Relaxed structures from a DFT study of Co at the Σ9 (114)[1-10] symmetric tilt grain boundary in fcc Rh

They can include metastable forms and reference structures, such as a clean host or a free molecule. Learned potentials proposed many of the starting structures, and made any amorphous part.

A periodic cell (CoRh215, net moment 5.1 μB), relaxed in r2SCAN with the first 32 atoms held:
216
Lattice="10.7498 0 0 5.3749 11.4019 0 0 0 24.5042" pbc="T T T"
Rh 3.359 2.843 0.064
Rh 6.047 2.843 0.064
Rh 8.734 2.843 0.064
Rh 11.422 2.843 0.064
Rh 6.047 10.683 0.658
Rh 8.734 10.683 0.658
Rh 11.422 10.683 0.658
Rh 14.109 10.683 0.658
Rh 3.359 6.33 1.08
Rh 6.047 6.33 1.08
Rh 8.734 6.33 1.08
Rh 11.422 6.33 1.08
Rh 2.016 1.375 1.727
Rh 4.703 1.375 1.727
Rh 7.39 1.375 1.727
Rh 10.078 1.375 1.727
Rh 3.359 7.076 22.777
Rh 6.047 7.076 22.777
Rh 8.734 7.076 22.777
Rh 11.422 7.076 22.777
Rh 2.016 0.629 23.424
Rh 4.703 0.629 23.424
Rh 7.39 0.629 23.424
Rh 10.078 0.629 23.424
Rh 4.703 4.982 23.847
Rh 7.39 4.982 23.847
Rh 10.078 4.982 23.847
Rh 12.766 4.982 23.847
Rh 4.703 8.544 24.44
Rh 7.39 8.544 24.44
Rh 10.078 8.544 24.44
Rh 12.766 8.544 24.44
Rh 2.014 4.121 2.227
Rh 4.701 4.122 2.23
Rh 7.39 4.122 2.23
Rh 10.077 4.121 2.228
Rh 6.046 8.624 2.24
Rh 8.733 8.624 2.24
Rh 11.421 8.624 2.24
Rh 14.108 8.624 2.24
Rh 6.047 11.062 3.199
Rh 8.734 11.063 3.199
Rh 11.422 11.063 3.199
Rh 14.109 11.063 3.199
Rh 4.703 6.621 3.376
Rh 7.391 6.621 3.376
Rh 10.078 6.62 3.375
Rh 12.765 6.62 3.375
Rh 3.358 2.268 3.848
Rh 6.047 2.268 3.849
Rh 8.735 2.268 3.848
Rh 11.421 2.267 3.848
Rh 4.702 9.165 4.444
Rh 7.39 9.165 4.444
Rh 10.077 9.165 4.444
Rh 12.765 9.165 4.444
Rh 3.357 4.726 4.66
Rh 6.046 4.726 4.657
Rh 8.735 4.726 4.66
Rh 11.421 4.724 4.656
Rh 2.016 0.381 5.33
Rh 4.703 0.38 5.33
Rh 7.39 0.38 5.33
Rh 10.078 0.381 5.33
Rh 6.047 7.226 5.629
Rh 8.735 7.226 5.63
Rh 11.422 7.222 5.63
Rh 14.108 7.226 5.63
Rh 2.014 2.851 6.136
Rh 4.702 2.853 6.133
Rh 7.392 2.853 6.133
Rh 10.079 2.851 6.136
Rh 6.047 9.88 6.627
Rh 8.734 9.879 6.626
Rh 11.421 9.879 6.626
Rh 14.109 9.879 6.626
Rh 4.702 5.325 6.932
Rh 7.391 5.325 6.932
Rh 10.078 5.321 6.933
Rh 12.764 5.321 6.933
Rh 0.672 0.979 7.605
Rh 3.361 0.976 7.607
Rh 6.047 0.978 7.604
Rh 8.733 0.977 7.607
Rh 4.702 7.939 7.811
Rh 7.392 7.939 7.811
Rh 10.084 7.937 7.813
Rh 12.76 7.937 7.814
Rh 3.353 3.439 8.42
Rh 6.047 3.436 8.415
Rh 8.74 3.438 8.42
Rh 11.422 3.442 8.437
Rh 7.391 10.481 8.879
Rh 10.08 10.482 8.88
Rh 12.763 10.482 8.88
Rh 15.452 10.481 8.879
Rh 3.36 6.045 9.061
Rh 6.046 6.043 9.059
Rh 8.733 6.045 9.061
Rh 11.421 6.058 9.086
Rh 2.015 1.581 10.028
Rh 4.704 1.578 10.028
Rh 7.391 1.578 10.028
Rh 10.08 1.581 10.027
Rh 6.048 8.482 10.012
Rh 8.738 8.482 10.015
Rh 11.422 8.455 10.022
Rh 14.107 8.482 10.015
Rh 4.702 4.326 10.534
Rh 7.392 4.326 10.534
Rh 10.083 4.357 10.558
Rh 12.761 4.358 10.558
Rh 6.047 10.772 11.174
Rh 8.735 10.78 11.167
Rh 11.422 10.759 11.177
Rh 14.108 10.78 11.167
Rh 3.362 6.426 11.595
Rh 6.047 6.425 11.6
Rh 8.731 6.426 11.595
Co 11.421 6.406 11.606
Rh 3.358 2.848 12.186
Rh 8.734 2.848 12.186
Rh 11.421 2.839 12.179
Rh 6.046 2.85 12.186
Rh 10.093 8.524 12.314
Rh 12.75 8.523 12.314
Rh 4.696 8.562 12.313
Rh 7.396 8.562 12.313
Rh 2.018 0.711 12.911
Rh 4.706 0.711 12.912
Rh 7.386 0.711 12.912
Rh 10.074 0.711 12.911
Rh 4.699 5.063 13.326
Rh 7.395 5.063 13.326
Rh 10.093 5.086 13.301
Rh 12.751 5.086 13.301
Rh 6.046 10.021 13.978
Rh 8.74 10.019 13.973
Rh 11.421 10.012 13.972
Rh 14.103 10.019 13.973
Rh 11.422 7.267 14.447
Rh 2.011 2.779 14.482
Rh 4.702 2.773 14.489
Rh 7.392 2.773 14.489
Rh 10.082 2.779 14.482
Rh 6.047 7.275 14.466
Rh 8.729 7.278 14.479
Rh 14.116 7.278 14.478
Rh 2.018 0.333 15.447
Rh 4.705 0.335 15.448
Rh 7.389 0.335 15.448
Rh 10.076 0.333 15.447
Rh 3.358 4.778 15.618
Rh 6.047 4.778 15.62
Rh 8.736 4.779 15.618
Rh 11.422 4.785 15.607
Rh 4.702 9.133 16.092
Rh 7.393 9.133 16.092
Rh 10.079 9.13 16.092
Rh 12.765 9.13 16.092
Rh 3.358 2.233 16.691
Rh 6.047 2.234 16.692
Rh 8.736 2.233 16.691
Rh 11.422 2.234 16.688
Rh 4.701 6.675 16.898
Rh 7.39 6.675 16.898
Rh 10.077 6.672 16.897
Rh 12.764 6.672 16.898
Rh 6.046 11.021 17.577
Rh 8.734 11.021 17.578
Rh 11.421 11.019 17.578
Rh 14.108 11.021 17.578
Rh 2.014 4.175 17.871
Rh 4.702 4.176 17.871
Rh 7.392 4.176 17.871
Rh 10.08 4.175 17.871
Rh 6.047 8.549 18.374
Rh 8.734 8.549 18.376
Rh 11.421 8.547 18.375
Rh 14.109 8.549 18.376
Rh 2.015 1.521 18.875
Rh 4.702 1.521 18.876
Rh 7.39 1.521 18.876
Rh 10.077 1.521 18.875
Rh 3.359 6.076 19.174
Rh 6.047 6.077 19.173
Rh 8.734 6.076 19.174
Rh 11.422 6.076 19.174
Rh 7.391 10.424 19.852
Rh 10.078 10.424 19.852
Rh 12.766 10.424 19.852
Rh 15.453 10.424 19.852
Rh 3.358 3.463 20.057
Rh 6.046 3.465 20.055
Rh 8.734 3.463 20.057
Rh 11.421 3.463 20.057
Rh 4.702 7.966 20.658
Rh 7.389 7.966 20.658
Rh 10.077 7.966 20.659
Rh 12.764 7.966 20.659
Rh 0.671 0.919 21.129
Rh 3.359 0.919 21.13
Rh 6.046 0.919 21.128
Rh 8.734 0.919 21.13
Rh 4.702 5.361 21.305
Rh 7.39 5.36 21.305
Rh 10.077 5.36 21.306
Rh 12.765 5.36 21.305
Rh 2.015 2.923 22.263
Rh 4.703 2.923 22.262
Rh 7.39 2.923 22.262
Rh 10.077 2.923 22.263
Rh 6.046 9.821 22.28
Rh 8.733 9.821 22.28
Rh 11.42 9.822 22.279
Rh 14.108 9.822 22.28

A periodic cell (CoRh215, net moment 4.2 μB), relaxed in r2SCAN with the first 32 atoms held:
216
Lattice="10.7498 0 0 5.3749 11.4019 0 0 0 24.5042" pbc="T T T"
Rh 3.359 2.843 0.064
Rh 6.047 2.843 0.064
Rh 8.734 2.843 0.064
Rh 11.422 2.843 0.064
Rh 6.047 10.683 0.658
Rh 8.734 10.683 0.658
Rh 11.422 10.683 0.658
Rh 14.109 10.683 0.658
Rh 3.359 6.33 1.08
Rh 6.047 6.33 1.08
Rh 8.734 6.33 1.08
Rh 11.422 6.33 1.08
Rh 2.016 1.375 1.727
Rh 4.703 1.375 1.727
Rh 7.39 1.375 1.727
Rh 10.078 1.375 1.727
Rh 3.359 7.076 22.777
Rh 6.047 7.076 22.777
Rh 8.734 7.076 22.777
Rh 11.422 7.076 22.777
Rh 2.016 0.629 23.424
Rh 4.703 0.629 23.424
Rh 7.39 0.629 23.424
Rh 10.078 0.629 23.424
Rh 4.703 4.982 23.847
Rh 7.39 4.982 23.847
Rh 10.078 4.982 23.847
Rh 12.766 4.982 23.847
Rh 4.703 8.544 24.44
Rh 7.39 8.544 24.44
Rh 10.078 8.544 24.44
Rh 12.766 8.544 24.44
Rh 2.014 4.121 2.228
Rh 4.702 4.123 2.228
Rh 7.389 4.122 2.228
Rh 10.077 4.121 2.228
Rh 6.046 8.624 2.241
Rh 8.733 8.624 2.24
Rh 11.421 8.624 2.24
Rh 14.108 8.625 2.24
Rh 6.047 11.062 3.198
Rh 8.735 11.062 3.199
Rh 11.422 11.062 3.199
Rh 14.109 11.062 3.199
Rh 4.701 6.624 3.379
Rh 7.393 6.623 3.379
Rh 10.079 6.621 3.375
Rh 12.764 6.621 3.375
Rh 3.359 2.267 3.845
Rh 6.047 2.267 3.846
Rh 8.734 2.267 3.845
Rh 11.422 2.268 3.846
Rh 4.702 9.167 4.445
Rh 7.39 9.167 4.445
Rh 10.077 9.164 4.445
Rh 12.765 9.164 4.445
Rh 3.358 4.724 4.652
Rh 6.046 4.725 4.655
Rh 8.734 4.724 4.652
Rh 11.421 4.726 4.661
Rh 2.016 0.379 5.329
Rh 4.704 0.378 5.332
Rh 7.39 0.378 5.332
Rh 10.078 0.379 5.329
Rh 6.047 7.224 5.628
Rh 8.734 7.224 5.628
Rh 11.422 7.226 5.636
Rh 14.109 7.224 5.628
Rh 2.018 2.85 6.131
Rh 10.076 2.85 6.131
Rh 4.704 2.851 6.129
Rh 7.389 2.851 6.13
Rh 6.047 9.879 6.629
Rh 8.735 9.878 6.628
Rh 11.421 9.874 6.625
Rh 14.108 9.878 6.628
Rh 4.701 5.324 6.929
Rh 7.392 5.324 6.929
Rh 10.08 5.326 6.934
Rh 12.763 5.326 6.934
Rh 0.672 0.981 7.608
Rh 3.359 0.98 7.6
Rh 6.047 0.971 7.611
Rh 8.736 0.981 7.6
Rh 4.7 7.939 7.811
Rh 7.394 7.939 7.811
Rh 10.088 7.947 7.83
Rh 12.755 7.947 7.831
Rh 3.359 3.437 8.413
Rh 6.047 3.43 8.415
Rh 8.735 3.437 8.413
Rh 11.422 3.44 8.411
Rh 7.395 10.48 8.877
Rh 10.09 10.459 8.887
Rh 12.753 10.459 8.886
Rh 15.448 10.479 8.877
Rh 3.357 6.046 9.058
Rh 6.046 6.041 9.056
Rh 8.736 6.046 9.058
Rh 11.421 6.063 9.067
Rh 2.017 1.579 10.024
Rh 4.706 1.57 10.028
Rh 7.39 1.57 10.028
Rh 10.078 1.579 10.024
Rh 6.047 8.477 10.012
Rh 8.748 8.482 10.014
Co 11.422 8.494 10.002
Rh 14.097 8.481 10.014
Rh 4.704 4.327 10.53
Rh 7.391 4.327 10.53
Rh 10.08 4.33 10.534
Rh 12.763 4.33 10.534
Rh 11.421 10.738 11.155
Rh 6.047 10.774 11.167
Rh 8.733 10.775 11.166
Rh 14.11 10.775 11.166
Rh 3.357 6.423 11.594
Rh 6.046 6.421 11.597
Rh 8.736 6.423 11.594
Rh 11.421 6.443 11.567
Rh 6.046 2.85 12.185
Rh 3.36 2.851 12.185
Rh 8.732 2.851 12.185
Rh 11.421 2.853 12.187
Rh 4.697 8.557 12.314
Rh 7.395 8.557 12.314
Rh 10.09 8.565 12.284
Rh 12.751 8.565 12.283
Rh 2.015 0.715 12.907
Rh 4.707 0.711 12.905
Rh 7.386 0.711 12.905
Rh 10.077 0.715 12.907
Rh 4.701 5.07 13.328
Rh 7.393 5.071 13.328
Rh 10.081 5.079 13.33
Rh 12.762 5.079 13.33
Rh 6.046 10.024 13.974
Rh 8.735 10.025 13.972
Rh 11.421 10.02 13.964
Rh 14.107 10.024 13.973
Rh 2.016 2.778 14.487
Rh 4.703 2.775 14.488
Rh 7.39 2.775 14.487
Rh 10.078 2.778 14.487
Rh 6.047 7.279 14.47
Rh 8.733 7.279 14.477
Rh 11.422 7.282 14.457
Rh 14.111 7.278 14.478
Rh 2.017 0.338 15.444
Rh 4.704 0.337 15.445
Rh 7.389 0.337 15.445
Rh 10.077 0.338 15.444
Rh 3.358 4.779 15.621
Rh 6.047 4.779 15.622
Rh 8.735 4.779 15.621
Rh 11.422 4.782 15.621
Rh 4.703 9.133 16.091
Rh 7.392 9.133 16.091
Rh 10.08 9.133 16.091
Rh 12.764 9.133 16.091
Rh 3.359 2.235 16.692
Rh 6.047 2.235 16.692
Rh 8.734 2.235 16.692
Rh 11.421 2.233 16.691
Rh 4.702 6.675 16.899
Rh 7.39 6.675 16.898
Rh 10.077 6.676 16.901
Rh 12.764 6.676 16.901
Rh 6.046 11.023 17.576
Rh 8.733 11.022 17.576
Rh 11.421 11.022 17.576
Rh 14.108 11.022 17.576
Rh 2.015 4.176 17.875
Rh 4.702 4.176 17.874
Rh 7.391 4.177 17.874
Rh 10.078 4.176 17.875
Rh 11.421 8.55 18.375
Rh 6.047 8.55 18.375
Rh 8.734 8.55 18.375
Rh 14.108 8.55 18.375
Rh 2.015 1.522 18.876
Rh 4.702 1.522 18.876
Rh 7.39 1.522 18.876
Rh 10.077 1.522 18.876
Rh 3.359 6.078 19.174
Rh 6.047 6.078 19.174
Rh 8.734 6.078 19.174
Rh 11.422 6.078 19.175
Rh 7.391 10.425 19.851
Rh 10.078 10.425 19.851
Rh 12.766 10.425 19.852
Rh 15.453 10.425 19.851
Rh 3.359 3.463 20.059
Rh 6.046 3.463 20.059
Rh 8.734 3.463 20.059
Rh 11.421 3.464 20.059
Rh 4.702 7.967 20.658
Rh 7.389 7.967 20.658
Rh 10.077 7.967 20.659
Rh 12.764 7.967 20.659
Rh 0.671 0.919 21.13
Rh 3.358 0.919 21.13
Rh 6.046 0.919 21.129
Rh 8.734 0.919 21.13
Rh 4.702 5.361 21.306
Rh 7.39 5.361 21.306
Rh 10.077 5.361 21.306
Rh 12.765 5.36 21.306
Rh 2.015 2.923 22.264
Rh 4.702 2.923 22.264
Rh 7.39 2.923 22.263
Rh 10.077 2.923 22.264
Rh 6.045 9.821 22.281
Rh 8.733 9.821 22.279
Rh 11.42 9.822 22.281
Rh 14.108 9.822 22.279

A periodic cell (CoRh215, net moment 2.7 μB), relaxed in r2SCAN with the first 32 atoms held:
216
Lattice="10.7498 0 0 5.3749 11.4019 0 0 0 24.5042" pbc="T T T"
Rh 3.359 2.843 0.064
Rh 6.047 2.843 0.064
Rh 8.734 2.843 0.064
Rh 11.422 2.843 0.064
Rh 6.047 10.683 0.658
Rh 8.734 10.683 0.658
Rh 11.422 10.683 0.658
Rh 14.109 10.683 0.658
Rh 3.359 6.33 1.08
Rh 6.047 6.33 1.08
Rh 8.734 6.33 1.08
Rh 11.422 6.33 1.08
Rh 2.016 1.375 1.727
Rh 4.703 1.375 1.727
Rh 7.39 1.375 1.727
Rh 10.078 1.375 1.727
Rh 3.359 7.076 22.777
Rh 6.047 7.076 22.777
Rh 8.734 7.076 22.777
Rh 11.422 7.076 22.777
Rh 2.016 0.629 23.424
Rh 4.703 0.629 23.424
Rh 7.39 0.629 23.424
Rh 10.078 0.629 23.424
Rh 4.703 4.982 23.847
Rh 7.39 4.982 23.847
Rh 10.078 4.982 23.847
Rh 12.766 4.982 23.847
Rh 4.703 8.544 24.44
Rh 7.39 8.544 24.44
Rh 10.078 8.544 24.44
Rh 12.766 8.544 24.44
Rh 2.014 4.119 2.227
Rh 4.7 4.121 2.234
Rh 7.391 4.121 2.234
Rh 10.078 4.119 2.227
Rh 6.046 8.624 2.241
Rh 8.734 8.623 2.24
Rh 11.421 8.623 2.24
Rh 14.107 8.623 2.24
Rh 6.047 11.06 3.2
Rh 8.735 11.059 3.199
Rh 11.422 11.06 3.199
Rh 14.109 11.06 3.199
Rh 4.703 6.623 3.375
Rh 7.39 6.622 3.375
Rh 10.079 6.617 3.377
Rh 12.765 6.617 3.376
Rh 3.358 2.26 3.848
Rh 6.047 2.264 3.846
Rh 8.735 2.26 3.848
Rh 11.422 2.263 3.85
Rh 4.702 9.163 4.446
Rh 7.391 9.163 4.446
Rh 10.078 9.161 4.446
Rh 12.764 9.161 4.446
Rh 3.362 4.72 4.642
Rh 8.73 4.72 4.642
Rh 6.046 4.724 4.653
Rh 11.421 4.721 4.661
Rh 2.018 0.371 5.333
Rh 4.705 0.374 5.331
Rh 7.389 0.374 5.331
Rh 10.076 0.371 5.333
Rh 6.047 7.223 5.631
Rh 8.738 7.218 5.63
Rh 11.421 7.222 5.631
Rh 14.105 7.218 5.63
Rh 2.015 2.85 6.13
Rh 4.703 2.849 6.127
Rh 7.391 2.848 6.127
Rh 10.078 2.85 6.129
Rh 6.047 9.88 6.631
Rh 8.738 9.871 6.63
Rh 11.421 9.867 6.633
Rh 14.105 9.871 6.63
Rh 4.697 5.321 6.924
Rh 7.396 5.321 6.924
Rh 10.095 5.322 6.947
Rh 12.748 5.322 6.948
Rh 0.672 0.976 7.606
Rh 3.36 0.974 7.604
Rh 6.047 0.969 7.605
Rh 8.734 0.974 7.604
Rh 4.699 7.934 7.809
Rh 7.395 7.934 7.809
Rh 10.09 7.907 7.824
Rh 12.754 7.907 7.824
Rh 3.356 3.435 8.407
Rh 6.047 3.432 8.408
Rh 8.737 3.435 8.407
Rh 11.422 3.456 8.411
Rh 7.393 10.478 8.881
Rh 10.081 10.47 8.884
Rh 12.762 10.47 8.884
Rh 15.45 10.478 8.88
Co 11.421 6.041 9.036
Rh 3.355 6.035 9.052
Rh 6.047 6.04 9.054
Rh 8.738 6.035 9.052
Rh 2.017 1.583 10.029
Rh 4.705 1.577 10.029
Rh 7.391 1.577 10.029
Rh 10.078 1.583 10.029
Rh 11.422 8.447 10.007
Rh 6.048 8.477 10.013
Rh 8.738 8.472 10.013
Rh 14.107 8.472 10.013
Rh 4.701 4.324 10.525
Rh 7.393 4.324 10.524
Rh 10.086 4.343 10.507
Rh 12.758 4.343 10.507
Rh 6.047 10.774 11.171
Rh 8.734 10.77 11.173
Rh 11.422 10.755 11.182
Rh 14.109 10.769 11.173
Rh 11.421 6.405 11.535
Rh 3.358 6.416 11.589
Rh 6.047 6.418 11.594
Rh 8.735 6.417 11.589
Rh 3.355 2.863 12.182
Rh 6.046 2.861 12.188
Rh 8.737 2.863 12.182
Rh 11.421 2.866 12.18
Rh 10.084 8.545 12.322
Rh 12.758 8.545 12.322
Rh 4.7 8.554 12.316
Rh 7.392 8.554 12.316
Rh 2.015 0.725 12.903
Rh 4.702 0.725 12.903
Rh 7.39 0.725 12.903
Rh 10.077 0.725 12.903
Rh 4.701 5.079 13.333
Rh 7.393 5.079 13.333
Rh 10.085 5.087 13.325
Rh 12.758 5.087 13.325
Rh 6.046 10.032 13.97
Rh 8.732 10.031 13.971
Rh 11.421 10.03 13.971
Rh 14.11 10.032 13.971
Rh 2.014 2.788 14.485
Rh 4.701 2.783 14.487
Rh 7.393 2.782 14.487
Rh 10.079 2.788 14.485
Rh 6.047 7.284 14.477
Rh 8.735 7.287 14.479
Rh 11.422 7.285 14.491
Rh 14.11 7.287 14.479
Rh 2.016 0.345 15.443
Rh 4.703 0.345 15.443
Rh 7.39 0.345 15.444
Rh 10.078 0.345 15.443
Rh 3.359 4.786 15.623
Rh 6.047 4.784 15.624
Rh 8.735 4.786 15.623
Rh 11.422 4.787 15.622
Rh 4.704 9.14 16.092
Rh 7.391 9.14 16.092
Rh 10.078 9.142 16.093
Rh 12.766 9.141 16.093
Rh 3.358 2.241 16.691
Rh 6.047 2.241 16.692
Rh 8.735 2.241 16.692
Rh 11.422 2.241 16.69
Rh 4.702 6.681 16.901
Rh 7.389 6.681 16.901
Rh 10.076 6.681 16.902
Rh 12.765 6.681 16.902
Rh 6.046 11.028 17.575
Rh 8.733 11.027 17.575
Rh 11.421 11.027 17.575
Rh 14.109 11.028 17.575
Rh 2.015 4.181 17.876
Rh 4.703 4.181 17.876
Rh 7.391 4.181 17.876
Rh 10.078 4.181 17.876
Rh 6.047 8.555 18.375
Rh 8.734 8.555 18.376
Rh 11.421 8.555 18.376
Rh 14.109 8.555 18.376
Rh 2.014 1.526 18.876
Rh 4.702 1.526 18.875
Rh 7.39 1.526 18.875
Rh 10.078 1.526 18.876
Rh 3.36 6.083 19.176
Rh 6.047 6.083 19.176
Rh 8.734 6.083 19.176
Rh 11.422 6.082 19.176
Rh 7.391 10.429 19.85
Rh 10.078 10.429 19.851
Rh 12.766 10.429 19.851
Rh 15.453 10.428 19.85
Rh 3.359 3.466 20.059
Rh 6.046 3.466 20.058
Rh 8.734 3.466 20.059
Rh 11.421 3.466 20.059
Rh 4.702 7.97 20.659
Rh 7.389 7.97 20.659
Rh 10.077 7.97 20.659
Rh 12.764 7.971 20.659
Rh 0.671 0.921 21.129
Rh 3.359 0.921 21.129
Rh 6.046 0.922 21.129
Rh 8.734 0.921 21.129
Rh 4.703 5.362 21.307
Rh 7.39 5.362 21.307
Rh 10.077 5.363 21.306
Rh 12.765 5.363 21.306
Rh 2.015 2.924 22.264
Rh 4.703 2.924 22.263
Rh 7.39 2.924 22.263
Rh 10.077 2.924 22.264
Rh 6.046 9.823 22.28
Rh 8.733 9.823 22.28
Rh 11.421 9.824 22.279
Rh 14.108 9.823 22.28

A periodic cell (CoRh215, net moment 4.5 μB), relaxed in r2SCAN with the first 32 atoms held:
216
Lattice="10.7498 0 0 5.3749 11.4019 0 0 0 24.5042" pbc="T T T"
Rh 3.359 2.843 0.064
Rh 6.047 2.843 0.064
Rh 8.734 2.843 0.064
Rh 11.422 2.843 0.064
Rh 6.047 10.683 0.658
Rh 8.734 10.683 0.658
Rh 11.422 10.683 0.658
Rh 14.109 10.683 0.658
Rh 3.359 6.33 1.08
Rh 6.047 6.33 1.08
Rh 8.734 6.33 1.08
Rh 11.422 6.33 1.08
Rh 2.016 1.375 1.727
Rh 4.703 1.375 1.727
Rh 7.39 1.375 1.727
Rh 10.078 1.375 1.727
Rh 3.359 7.076 22.777
Rh 6.047 7.076 22.777
Rh 8.734 7.076 22.777
Rh 11.422 7.076 22.777
Rh 2.016 0.629 23.424
Rh 4.703 0.629 23.424
Rh 7.39 0.629 23.424
Rh 10.078 0.629 23.424
Rh 4.703 4.982 23.847
Rh 7.39 4.982 23.847
Rh 10.078 4.982 23.847
Rh 12.766 4.982 23.847
Rh 4.703 8.544 24.44
Rh 7.39 8.544 24.44
Rh 10.078 8.544 24.44
Rh 12.766 8.544 24.44
Rh 2.014 4.12 2.227
Rh 4.701 4.119 2.227
Rh 7.389 4.118 2.227
Rh 10.077 4.12 2.227
Rh 6.046 8.622 2.24
Rh 8.733 8.623 2.24
Rh 11.421 8.623 2.24
Rh 14.108 8.623 2.24
Rh 6.048 11.059 3.2
Rh 8.733 11.059 3.2
Rh 11.421 11.06 3.199
Rh 14.11 11.06 3.199
Rh 4.703 6.618 3.375
Rh 7.391 6.618 3.374
Rh 10.078 6.618 3.375
Rh 12.765 6.618 3.375
Rh 3.358 2.262 3.846
Rh 11.423 2.262 3.846
Rh 6.044 2.263 3.85
Rh 8.736 2.263 3.85
Rh 4.701 9.161 4.444
Rh 7.39 9.161 4.446
Rh 10.079 9.161 4.444
Rh 12.765 9.162 4.445
Rh 3.358 4.719 4.654
Rh 6.047 4.723 4.653
Rh 8.733 4.723 4.653
Rh 11.421 4.719 4.654
Rh 2.016 0.373 5.336
Rh 4.701 0.372 5.332
Rh 7.391 0.374 5.33
Rh 10.08 0.372 5.332
Rh 6.046 7.219 5.629
Rh 8.735 7.219 5.629
Rh 11.422 7.218 5.629
Rh 14.108 7.218 5.629
Rh 2.016 2.845 6.136
Rh 4.704 2.846 6.124
Rh 7.391 2.847 6.128
Rh 10.077 2.846 6.124
Rh 6.043 9.867 6.63
Rh 8.738 9.868 6.63
Rh 11.423 9.873 6.629
Rh 14.108 9.873 6.629
Rh 4.697 5.314 6.932
Rh 7.39 5.318 6.928
Rh 10.083 5.314 6.932
Rh 12.765 5.311 6.931
Rh 0.674 0.972 7.609
Rh 3.358 0.972 7.609
Rh 6.047 0.972 7.604
Rh 8.735 0.972 7.604
Rh 4.7 7.928 7.814
Rh 7.391 7.934 7.811
Rh 10.082 7.928 7.814
Rh 12.766 7.928 7.813
Rh 3.346 3.424 8.447
Rh 6.042 3.43 8.408
Rh 8.74 3.43 8.407
Rh 11.435 3.423 8.447
Rh 7.39 10.469 8.879
Rh 10.079 10.476 8.883
Rh 12.765 10.477 8.884
Rh 15.451 10.475 8.883
Rh 3.345 6.022 9.062
Rh 6.044 6.036 9.052
Rh 8.736 6.036 9.053
Rh 11.435 6.022 9.062
Rh 2.017 1.588 10.043
Rh 4.702 1.574 10.035
Rh 7.392 1.577 10.033
Rh 10.081 1.574 10.034
Rh 6.046 8.473 10.015
Rh 8.736 8.473 10.015
Rh 11.424 8.468 10.018
Rh 14.108 8.468 10.018
Rh 4.708 4.323 10.524
Rh 7.391 4.321 10.524
Rh 10.073 4.323 10.524
Co 12.765 4.338 10.522
Rh 6.047 10.767 11.177
Rh 8.734 10.767 11.177
Rh 11.42 10.765 11.179
Rh 14.11 10.765 11.179
Rh 3.351 6.394 11.584
Rh 6.045 6.415 11.589
Rh 8.736 6.414 11.589
Rh 11.43 6.394 11.584
Rh 3.341 2.895 12.157
Rh 6.04 2.866 12.193
Rh 8.739 2.866 12.193
Rh 11.439 2.895 12.157
Rh 4.701 8.544 12.322
Rh 10.079 8.543 12.322
Rh 12.765 8.541 12.324
Rh 7.39 8.551 12.319
Rh 2.015 0.74 12.892
Rh 4.697 0.733 12.899
Rh 7.39 0.728 12.9
Rh 10.083 0.734 12.899
Rh 4.703 5.086 13.337
Rh 7.391 5.082 13.334
Rh 10.078 5.086 13.337
Rh 12.766 5.087 13.33
Rh 6.046 10.036 13.964
Rh 8.734 10.036 13.964
Rh 11.42 10.037 13.967
Rh 14.11 10.037 13.967
Rh 2.016 2.788 14.477
Rh 4.698 2.786 14.485
Rh 7.391 2.785 14.489
Rh 10.083 2.786 14.485
Rh 6.048 7.289 14.483
Rh 8.734 7.289 14.483
Rh 11.422 7.286 14.483
Rh 14.11 7.287 14.483
Rh 2.015 0.347 15.437
Rh 4.702 0.346 15.441
Rh 7.391 0.346 15.442
Rh 10.079 0.346 15.441
Rh 3.359 4.784 15.627
Rh 6.046 4.785 15.625
Rh 8.735 4.785 15.625
Rh 11.423 4.784 15.627
Rh 4.704 9.143 16.091
Rh 7.391 9.144 16.088
Rh 10.078 9.143 16.091
Rh 12.766 9.142 16.087
Rh 3.358 2.242 16.69
Rh 6.046 2.242 16.691
Rh 8.735 2.242 16.692
Rh 11.423 2.242 16.69
Rh 4.702 6.683 16.902
Rh 7.389 6.683 16.901
Rh 10.077 6.683 16.902
Rh 12.764 6.682 16.902
Rh 6.047 11.029 17.573
Rh 8.732 11.029 17.573
Rh 11.42 11.028 17.573
Rh 14.109 11.028 17.573
Rh 2.016 4.181 17.879
Rh 4.703 4.181 17.878
Rh 7.391 4.181 17.877
Rh 10.079 4.182 17.877
Rh 6.047 8.556 18.374
Rh 8.734 8.556 18.374
Rh 11.422 8.556 18.374
Rh 14.109 8.556 18.374
Rh 2.015 1.527 18.876
Rh 4.701 1.527 18.874
Rh 7.39 1.528 18.872
Rh 10.078 1.527 18.875
Rh 3.36 6.084 19.176
Rh 6.047 6.083 19.176
Rh 8.734 6.084 19.176
Rh 11.422 6.084 19.176
Rh 7.391 10.429 19.849
Rh 10.079 10.43 19.849
Rh 12.766 10.43 19.848
Rh 15.453 10.429 19.85
Rh 3.359 3.466 20.06
Rh 6.046 3.467 20.059
Rh 8.734 3.467 20.059
Rh 11.421 3.466 20.06
Rh 4.702 7.971 20.659
Rh 7.389 7.971 20.659
Rh 10.076 7.971 20.659
Rh 12.764 7.972 20.658
Rh 0.671 0.922 21.129
Rh 3.359 0.922 21.129
Rh 6.046 0.922 21.128
Rh 8.733 0.922 21.128
Rh 4.702 5.363 21.306
Rh 7.39 5.363 21.307
Rh 10.077 5.363 21.306
Rh 12.765 5.363 21.306
Rh 2.015 2.924 22.264
Rh 4.703 2.924 22.264
Rh 7.39 2.924 22.264
Rh 10.077 2.924 22.264
Rh 6.046 9.824 22.279
Rh 8.733 9.823 22.279
Rh 11.42 9.824 22.279
Rh 14.108 9.824 22.278
